Relaxed surfaces of ZnV3O7 (Pnma)

Miller indices refer to the conventional cell with roughly a = 10.2 Å, b = 10.3 Å, c = 5.5 Å. A slab's termination, or an adsorbate's site, needn't be the most stable one. Unless it was free, the lattice is the bulk crystal's, which may come from another functional.

A (100) slab with H added as an adsorbate (1 H, 28 O, 12 V and 4 Zn atoms, net moment 13 μB), relaxed in r2SCAN+U with the first 11 atoms held:
45
Lattice="5.3219 0 0 0 10.0869 0 0 0 25.7643" pbc="T T F"
Zn 3.381 2.532 6.684
O 4.073 0.831 6.917
O 4.074 4.233 6.917
O 1.509 2.53 7.196
V 4.102 0.269 8.512
V 4.106 4.797 8.511
O 0.038 6.193 8.799
O 0.036 8.961 8.804
V 1.436 2.534 8.856
O 2.911 6.221 8.859
O 2.908 8.931 8.858
O 2.656 1.196 9.42
O 2.659 3.868 9.416
V 4.155 7.575 9.439
O 0.144 1.231 9.556
O 0.152 3.836 9.551
V 1.452 5.367 9.785
V 1.45 9.786 9.785
Zn 4.625 2.508 11.014
O 4.281 7.577 11.071
O 1.417 6.01 11.288
O 1.406 9.154 11.293
O 3.863 0.929 11.968
O 3.928 4.101 11.957
O 1.001 2.489 12.196
Zn 0.65 7.586 12.249
V 3.753 0.252 13.458
V 3.903 4.743 13.466
O 5.217 6.271 13.716
O 5.114 8.924 13.721
V 1.154 2.54 13.82
O 2.7 6.193 13.839
O 2.635 8.829 13.836
O 2.311 1.141 14.397
O 2.433 3.841 14.361
V 3.888 7.552 14.44
O 5.289 3.904 14.503
O 5.027 1.282 14.629
V 1.259 5.302 14.759
V 1.169 9.763 14.829
H 4.495 1.846 15.211
O 3.817 7.485 16.096
O 1.334 5.824 16.344
O 1.186 9.213 16.511
Zn 1.95 7.575 16.686

A (100) slab with H added as an adsorbate (1 H, 28 O, 12 V and 4 Zn atoms, net moment 13 μB), relaxed in r2SCAN+U with the first 11 atoms held:
45
Lattice="5.3219 0 0 0 10.0869 0 0 0 25.7643" pbc="T T F"
Zn 3.381 2.532 6.684
O 4.073 0.831 6.917
O 4.074 4.233 6.917
O 1.509 2.53 7.196
V 4.102 0.269 8.512
V 4.106 4.797 8.511
O 0.038 6.193 8.799
O 0.036 8.961 8.804
V 1.436 2.534 8.856
O 2.911 6.221 8.859
O 2.908 8.931 8.858
O 2.653 1.191 9.418
O 2.654 3.873 9.404
V 4.151 7.577 9.432
O 0.15 1.226 9.555
O 0.152 3.837 9.551
V 1.451 5.364 9.782
V 1.45 9.786 9.79
Zn 4.686 2.517 11.05
O 4.26 7.59 11.066
O 1.409 5.997 11.291
O 1.41 9.149 11.302
O 3.895 4.091 11.947
O 3.919 0.937 11.978
O 1.064 2.541 12.183
Zn 0.624 7.576 12.213
V 3.867 4.751 13.447
V 3.879 0.328 13.497
O 5.112 6.318 13.663
V 1.192 2.56 13.819
O 2.662 6.257 13.825
O 5.167 8.895 13.754
O 2.673 8.924 13.904
O 2.422 1.192 14.407
O 2.47 3.866 14.435
O 5.292 3.939 14.419
V 3.88 7.564 14.408
O 5.295 1.178 14.459
V 1.228 5.316 14.72
V 1.218 9.876 14.77
O 3.861 7.459 16.128
O 1.262 9.375 16.389
O 0.912 6.2 16.451
H 5.316 6.544 16.54
Zn 2.052 7.709 16.613

A (100) slab with H added as an adsorbate (1 H, 28 O, 12 V and 4 Zn atoms, net moment 13 μB), relaxed in r2SCAN+U with the first 11 atoms held:
45
Lattice="5.3219 0 0 0 10.0869 0 0 0 25.7643" pbc="T T F"
Zn 3.381 2.532 6.684
O 4.073 0.831 6.917
O 4.074 4.233 6.917
O 1.509 2.53 7.196
V 4.102 0.269 8.512
V 4.106 4.797 8.511
O 0.038 6.193 8.799
O 0.036 8.961 8.804
V 1.436 2.534 8.856
O 2.911 6.221 8.859
O 2.908 8.931 8.858
O 2.65 1.19 9.399
O 2.67 3.863 9.43
V 4.156 7.591 9.449
O 0.169 1.22 9.532
O 0.138 3.838 9.566
V 1.454 5.354 9.756
V 1.449 9.803 9.775
O 4.283 7.68 11.083
Zn 4.638 2.899 11.153
O 1.373 5.937 11.271
O 1.463 9.175 11.3
O 3.846 4.555 11.992
O 3.724 1.521 12.125
Zn 0.845 7.591 12.165
O 0.949 2.943 12.327
V 3.721 5.277 13.447
O 2.403 6.795 13.64
O 5.064 6.775 13.608
V 3.715 0.947 13.671
O 5.043 9.59 13.844
V 1.035 3.091 13.961
V 3.747 8.198 13.976
O 2.452 9.577 13.976
O 2.286 4.494 14.461
O 5.134 4.504 14.499
O 2.27 1.8 14.636
O 5.126 1.786 14.665
V 1.06 5.905 14.74
V 1.052 0.364 14.94
O 3.765 7.998 15.969
O 0.978 6.591 16.298
H 4.434 7.407 16.344
Zn 1.984 8.169 16.539
O 1.122 9.813 16.51

A (100) slab (28 O, 12 V and 4 Zn atoms, net moment 12 μB), relaxed in r2SCAN+U with the first 11 atoms held:
44
Lattice="5.3219 0 0 0 10.0869 0 0 0 25.7643" pbc="T T F"
Zn 3.381 2.532 6.684
O 4.073 0.831 6.917
O 4.074 4.233 6.917
O 1.509 2.53 7.196
V 4.102 0.269 8.512
V 4.106 4.797 8.511
O 0.038 6.193 8.799
O 0.036 8.961 8.804
V 1.436 2.534 8.856
O 2.911 6.221 8.859
O 2.908 8.931 8.858
O 2.653 1.193 9.413
O 2.655 3.873 9.411
V 4.152 7.577 9.435
O 0.149 1.23 9.552
O 0.15 3.839 9.556
V 1.452 5.367 9.785
V 1.45 9.79 9.784
Zn 4.676 2.547 11.046
O 4.267 7.582 11.07
O 1.411 6.006 11.291
O 1.412 9.157 11.294
O 3.898 0.98 11.973
O 3.902 4.129 11.968
O 1.046 2.548 12.192
Zn 0.635 7.585 12.215
V 3.86 0.344 13.482
V 3.862 4.767 13.475
O 5.164 6.295 13.707
O 5.161 8.905 13.712
V 1.16 2.555 13.826
O 2.658 6.26 13.85
O 2.657 8.94 13.853
O 2.401 1.202 14.41
O 2.403 3.91 14.399
V 3.876 7.6 14.407
O 5.275 1.172 14.462
O 5.276 3.939 14.46
V 1.209 5.334 14.75
V 1.207 9.863 14.753
O 3.802 7.6 16.067
O 1.241 5.896 16.345
O 1.238 9.3 16.348
Zn 1.928 7.598 16.579
